Relaxed crystal structures

Fe2Ni2H (P4/mmm), relaxed in PBE:
{"group": "P4/mmm", "cell": {"a": 3.557, "c": 3.761}, "sites": [["Fe", "1a", 0, 0, 0], ["Fe", "1c", 0.5, 0.5, 0], ["Ni", "2e", 0, 0.5, 0.5], ["H", "1d", 0.5, 0.5, 0.5]]}

Fe2Ni2Pt (P4/m), relaxed in PBE:
{"group": "P4/m", "cell": {"a": 5.793, "c": 3.688}, "sites": [["Pt", "1a", 0, 0, 0], ["Pt", "1d", 0.5, 0.5, 0.5], ["Fe", "4j", 0.1911, 0.403, 0], ["Ni", "4k", 0.3015, 0.0965, 0.5]]}
